Relaxed surfaces of TcLiSn4Hg3Ag7Te8Se8 (P1)

Miller indices refer to the conventional cell with roughly a = 8.8 Å, b = 8.8 Å, c = 12.5 Å, alpha = 90.6°, beta = 90.6°, gamma = 90.2°. A slab's termination, or an adsorbate's site, needn't be the most stable one. Unless it was free, the lattice is the bulk crystal's, which may come from another functional.

A (-111) slab (14 Ag, 6 Hg, 2 Li, 16 Se, 8 Sn, 2 Tc and 16 Te atoms, net moment 1.9 μB), relaxed in r2SCAN+rVV10 with the first 28 atoms held:
64
Lattice="12.3762 0 0 5.9966 13.9513 0 0 0 26.6435" pbc="T T F"
Sn 3.034 6.879 11.133
Sn 12.19 13.811 11.131
Sn 9.145 6.789 11.192
Sn 6.011 13.794 11.162
Te 10.985 2.145 11.846
Te 4.712 2.153 11.855
Te 7.766 9.116 11.89
Te 13.857 8.958 12.001
Ag 6.436 4.214 12.85
Ag 12.591 4.232 12.77
Ag 15.446 11.068 12.771
Ag 9.365 11.174 12.9
Te 4.434 6.024 13.398
Te 10.703 6.145 13.407
Te 7.397 13.009 13.444
Te 13.57 13.017 13.421
Hg 9.455 1.048 13.874
Hg 5.962 8.309 13.86
Hg 3.065 1.23 13.969
Li 12.301 8.318 14.197
Se 7.849 3.276 14.821
Se 1.587 3.386 14.819
Se 10.825 10.273 14.822
Se 4.515 10.363 14.85
Tc 8.964 5.51 15.46
Ag 2.804 5.587 15.616
Ag 5.831 12.499 15.703
Ag 11.934 12.481 15.663
Te 13.059 10.635 7.369
Te 3.891 3.661 7.811
Ag 14.622 8.759 8.323
Ag 5.749 2.021 8.642
Hg 14.894 11.733 8.919
Li 5.73 5.448 8.958
Se 4.342 7.549 9.039
Se 7.72 0.578 9.208
Se 1.769 0.894 9.406
Se 10.935 7.299 9.578
Ag 12.109 9.68 9.88
Tc 2.965 2.774 10.018
Ag 8.705 2.617 10.447
Ag 5.547 9.371 10.401
Se 7.559 4.895 10.548
Se 13.987 4.679 10.557
Se 16.867 11.758 10.576
Se 10.661 11.879 10.647
Se 4.734 0.839 16.014
Se 7.834 7.53 16.036
Se 13.951 7.813 16.01
Se 10.62 0.608 16.219
Sn 12.132 2.617 16.474
Sn 9.121 9.765 16.645
Sn 6.56 2.509 17.104
Sn 15.764 9.473 17.108
Te 10.617 4.907 17.312
Te 5.143 5.081 17.334
Ag 2.638 0.155 17.363
Te 14.239 12.037 17.396
Ag 11.999 7.364 17.506
Te 7.498 11.68 17.727
Hg 3.064 3.647 18.061
Hg 12.294 10.514 18.258
Te 1.116 2.013 18.841
Te 10.338 8.874 19.042

A (-111) slab (14 Ag, 6 Hg, 2 Li, 16 Se, 8 Sn, 2 Tc and 16 Te atoms, net moment 0.7 μB), relaxed in r2SCAN+rVV10 with the first 28 atoms held:
64
Lattice="12.3762 0 0 5.9966 13.9513 0 0 0 26.6435" pbc="T T F"
Sn 3.034 6.879 11.133
Sn 12.19 13.811 11.131
Sn 9.145 6.789 11.192
Sn 6.011 13.794 11.162
Te 10.985 2.145 11.846
Te 4.712 2.153 11.855
Te 7.766 9.116 11.89
Te 13.857 8.958 12.001
Ag 6.436 4.214 12.85
Ag 12.591 4.232 12.77
Ag 15.446 11.068 12.771
Ag 9.365 11.174 12.9
Te 4.434 6.024 13.398
Te 10.703 6.145 13.407
Te 7.397 13.009 13.444
Te 13.57 13.017 13.421
Hg 9.455 1.048 13.874
Hg 5.962 8.309 13.86
Hg 3.065 1.23 13.969
Li 12.301 8.318 14.197
Se 7.849 3.276 14.821
Se 1.587 3.386 14.819
Se 10.825 10.273 14.822
Se 4.515 10.363 14.85
Tc 8.964 5.51 15.46
Ag 2.804 5.587 15.616
Ag 5.831 12.499 15.703
Ag 11.934 12.481 15.663
Te 13.051 10.626 7.385
Te 3.896 3.651 7.797
Ag 14.648 8.759 8.285
Ag 5.749 2.009 8.632
Li 5.73 5.439 8.949
Hg 14.885 11.734 8.93
Se 4.345 7.544 9.037
Se 7.725 0.576 9.209
Se 1.766 0.896 9.403
Se 10.904 7.313 9.531
Ag 12.084 9.661 9.898
Tc 2.972 2.773 10.009
Ag 5.553 9.365 10.395
Ag 8.702 2.62 10.452
Se 7.556 4.898 10.542
Se 13.993 4.672 10.556
Se 16.87 11.754 10.573
Se 10.673 11.865 10.655
Se 4.729 0.827 16.014
Se 7.797 7.501 15.989
Se 13.932 7.801 16.018
Se 10.638 0.617 16.207
Sn 12.127 2.656 16.493
Sn 9.103 9.724 16.629
Sn 6.567 2.489 17.102
Sn 15.741 9.472 17.095
Te 5.142 5.057 17.316
Ag 2.632 0.138 17.362
Te 10.511 4.867 17.358
Ag 11.934 7.276 17.447
Te 14.23 12.03 17.396
Te 7.494 11.66 17.716
Hg 3.071 3.622 18.07
Hg 12.278 10.503 18.245
Te 1.124 1.987 18.848
Te 10.339 8.847 19.02

A (-111) slab (14 Ag, 6 Hg, 2 Li, 16 Se, 8 Sn, 2 Tc and 16 Te atoms), relaxed in r2SCAN+rVV10 with the first 23 atoms held:
64
Lattice="12.3762 0 0 5.9966 13.9513 0 0 0 25.444" pbc="T T F"
Te 13.857 8.958 10.802
Ag 12.591 4.232 11.57
Ag 15.446 11.068 11.572
Ag 6.436 4.214 11.651
Ag 9.365 11.174 11.7
Te 4.434 6.024 12.198
Te 10.703 6.145 12.207
Te 7.397 13.009 12.244
Te 13.57 13.017 12.222
Hg 9.455 1.048 12.674
Hg 5.962 8.309 12.66
Hg 3.065 1.23 12.77
Li 12.301 8.318 12.998
Se 7.849 3.276 13.621
Se 1.587 3.386 13.62
Se 10.825 10.273 13.623
Se 4.515 10.363 13.65
Tc 8.964 5.51 14.261
Ag 2.804 5.587 14.417
Ag 5.831 12.499 14.504
Ag 11.934 12.481 14.464
Se 7.661 7.634 14.878
Se 13.761 7.665 14.95
Se 4.084 7.412 7.795
Se 7.354 0.447 8.033
Se 10.546 7.532 7.951
Se 1.626 0.655 8.114
Li 6.014 5.949 8.061
Hg 15.156 12.87 8.736
Ag 5.648 8.862 9.104
Ag 8.63 2.375 9.229
Se 13.62 4.952 9.23
Ag 11.618 9.442 9.319
Se 10.454 11.76 9.341
Se 7.696 4.788 9.393
Se 17.143 11.57 9.425
Tc 2.064 2.632 9.63
Sn 9.278 6.76 9.89
Sn 6.138 13.759 9.922
Sn 15.276 6.787 9.956
Sn 11.859 13.671 10.082
Te 10.984 2.066 10.585
Te 4.643 2.219 10.624
Te 7.765 9.035 10.694
Se 4.632 0.75 14.852
Se 10.837 0.701 14.931
Sn 12.216 2.826 15.418
Sn 9.091 9.77 15.43
Sn 6.23 2.687 15.599
Sn 15.367 9.573 15.623
Te 5.03 5.202 16.174
Te 14.136 12.086 16.228
Ag 2.63 0.16 16.353
Te 10.528 4.749 16.425
Ag 11.795 7.158 16.468
Te 7.48 11.681 16.542
Ag 9.006 1.029 16.605
Ag 5.928 8.031 16.648
Hg 3.035 3.731 17.091
Hg 12.18 10.624 17.225
Te 1.15 2.006 17.778
Te 10.268 8.922 17.88
Te 7.028 1.902 18.059
Te 3.984 8.994 18.076

A (001) slab (14 Ag, 6 Hg, 2 Li, 16 Se, 8 Sn, 2 Tc and 16 Te atoms), relaxed in r2SCAN+rVV10 with the first 24 atoms held:
64
Lattice="12.4015 0 0 -0.0041 12.3762 0 0 0 26.9266" pbc="T T F"
Se 7.534 4.717 11.768
Se 1.412 4.806 11.773
Se 1.332 10.905 11.768
Se 7.611 10.994 11.773
Te 4.482 1.675 11.909
Te 10.68 7.863 11.909
Te 10.62 1.755 12.013
Te 4.417 7.943 12.013
Ag 9.257 5.975 13.338
Ag 3.054 12.163 13.338
Ag 0.009 3.386 13.394
Tc 6.036 3.414 13.394
Ag 3.12 5.942 13.39
Ag 6.207 9.574 13.394
Tc 12.235 9.602 13.394
Ag 9.319 12.13 13.39
Te 1.3 1.391 14.793
Te 7.512 1.476 14.79
Te 7.499 7.579 14.793
Te 1.31 7.664 14.79
Se 10.715 4.602 15.009
Se 4.512 10.79 15.009
Se 4.467 4.529 15.108
Se 10.665 10.717 15.108
Ag 12.181 3.058 7.785
Ag 8.729 6.411 8.276
Ag 3.051 0.077 8.399
Ag 8.904 0.086 8.433
Ag 2.751 6.356 8.427
Te 4.501 4.425 8.476
Te 4.7 10.517 8.54
Te 10.638 10.521 8.469
Se 7.287 1.91 8.712
Se 1.102 8.148 8.74
Se 7.195 8.223 8.75
Te 10.627 4.809 8.891
Se 1.283 1.598 9.074
Hg 5.733 6.335 10.147
Li 6.12 0.042 10.171
Sn 2.802 9.359 10.183
Sn 8.885 3.083 10.266
Li 0.096 6.454 10.327
Sn 2.819 3.242 10.38
Sn 8.895 9.326 10.352
Hg 11.713 12.204 10.372
Sn 12.029 6.215 16.499
Sn 5.863 12.322 16.544
Sn 12.061 12.358 16.53
Hg 8.984 3.121 16.627
Sn 5.821 6.242 16.557
Hg 2.634 2.954 16.715
Hg 2.945 9.223 16.699
Hg 8.615 9.142 16.815
Se 10.425 1.242 18.048
Se 4.21 1.193 18.079
Se 10.387 7.378 18.073
Se 4.439 7.608 18.118
Ag 5.843 3.012 18.317
Ag 12.077 3.063 18.284
Te 7.605 4.92 18.295
Te 1.448 4.983 18.255
Ag 12.018 9.204 18.284
Te 1.424 11.07 18.269
Te 7.443 11.031 18.363

A (11-1) slab (14 Ag, 6 Hg, 2 Li, 16 Se, 8 Sn, 2 Tc and 16 Te atoms), relaxed in r2SCAN+rVV10 with the first 28 atoms held:
64
Lattice="12.4015 0 0 6.1768 13.851 0 0 0 27.16" pbc="T T F"
Se 7.613 13.394 11.518
Se 10.697 6.427 11.576
Se 4.449 6.484 11.685
Se 13.748 13.403 11.657
Tc 6.018 4.456 11.948
Ag 12.393 4.445 11.974
Ag 9.33 11.444 12.041
Ag 15.487 11.479 11.963
Te 10.602 2.494 12.846
Te 7.535 9.446 12.82
Te 13.72 9.437 12.799
Te 4.464 2.365 12.874
Hg 12.035 0.176 13.427
Li 6.141 0.239 13.625
Hg 8.975 7.184 13.58
Hg 15.009 7.206 13.814
Te 7.495 4.877 14.3
Te 13.684 4.843 14.378
Te 16.81 11.802 14.362
Te 10.638 12.017 14.356
Ag 12.269 9.937 15.12
Ag 3.041 2.836 15.194
Ag 9.305 2.869 15.247
Ag 6.231 9.857 15.2
Se 1.318 0.877 15.648
Se 7.598 0.919 15.571
Se 10.707 7.847 15.586
Se 4.524 7.866 15.61
Te 8.101 13.182 7.725
Te 10.095 0.482 8.514
Li 12.56 1.468 8.609
Te 7.26 7.915 8.634
Hg 7.838 10.637 8.611
Ag 5.84 12.653 9.616
Se 13.728 3.276 9.8
Se 10.482 10.329 9.913
Se 16.735 10.521 9.924
Sn 3.009 1.111 10.057
Se 7.403 3.541 10.247
Ag 8.474 6.002 10.283
Ag 11.932 12.233 10.476
Sn 12.098 8.427 10.659
Sn 9.019 1.46 10.782
Sn 5.751 8.659 10.827
Ag 3.177 4.238 11.196
Sn 12.003 5.787 16.388
Sn 15.225 12.852 16.359
Sn 8.903 12.56 16.45
Sn 6.156 6.069 16.632
Se 4.796 3.789 16.976
Ag 5.606 1.272 17.123
Ag 14.894 8.373 17.079
Se 13.899 10.787 17.15
Se 10.732 3.61 17.233
Se 7.547 10.613 17.302
Tc 12.268 1.758 17.385
Ag 9.609 9.097 17.631
Hg 2.578 4.357 18.174
Te 17.05 13.726 18.334
Te 13.415 6.702 18.625
Hg 11.659 11.143 18.66
Te 10.294 13.531 18.681
Te 1.263 2.155 19.386
Te 11.194 8.722 19.795

A (1-11) slab (14 Ag, 6 Hg, 2 Li, 16 Se, 8 Sn, 2 Tc and 16 Te atoms), relaxed in r2SCAN+rVV10 with the first 28 atoms held:
64
Lattice="12.3762 0 0 5.9925 13.9318 0 0 0 26.9947" pbc="T T F"
Tc 8.771 11.326 11.304
Ag 11.934 4.196 11.423
Ag 5.831 4.174 11.462
Ag 14.987 11.248 11.46
Te 7.671 2.234 11.961
Te 1.58 2.418 12.019
Te 4.606 9.421 11.996
Te 10.709 9.419 12.008
Hg 3.075 7.143 12.347
Hg 12.152 0.361 12.567
Hg 9.062 7.177 12.551
Li 6.115 0.097 12.778
Se 7.468 12.118 13.369
Se 13.567 12.079 13.437
Se 4.409 5.064 13.456
Se 10.584 5.095 13.453
Ag 9.26 2.895 14.107
Ag 6.211 9.947 14.217
Ag 3.179 2.857 14.269
Ag 12.432 9.872 14.251
Se 4.639 0.781 14.713
Se 13.845 7.735 14.696
Se 10.705 0.813 14.801
Se 7.584 7.803 14.782
Sn 12.201 5.825 15.306
Sn 6.004 5.86 15.301
Sn 15.141 12.749 15.301
Sn 9.031 12.851 15.337
Se 10.718 8.077 7.854
Se 1.573 1.041 8.015
Li 13.425 3.412 8.849
Se 10.774 3.82 8.988
Ag 9.691 6.199 9.203
Se 13.548 10.836 9.324
Se 4.285 3.648 9.409
Se 7.857 10.495 9.365
Ag 6.839 12.899 9.371
Sn 5.841 8.585 9.535
Sn 12.288 8.742 9.634
Sn 3.212 1.458 9.856
Te 16.653 13.245 10.421
Sn 9.927 2.005 10.469
Te 13.602 6.382 10.474
Te 7.34 6.378 10.557
Te 10.549 12.976 10.612
Te 10.237 10.358 15.952
Te 13.594 3.534 16.118
Te 7.42 3.566 16.122
Te 16.674 10.505 16.252
Ag 12.657 1.005 16.47
Tc 15.058 8.516 16.563
Ag 5.761 1.323 17.093
Ag 8.725 8.196 17.054
Hg 12.508 11.115 17.286
Te 4.355 6.794 17.441
Ag 11.31 7.022 17.577
Te 7.516 12.909 17.646
Hg 3.371 4.012 17.73
Te 13.84 13.458 17.67
Hg 8.472 5.233 17.938
Se 13.456 8.694 18.216
Ag 3.21 0.835 18.432
Se 4.791 2.572 19.222
Te 9.357 7.165 19.483
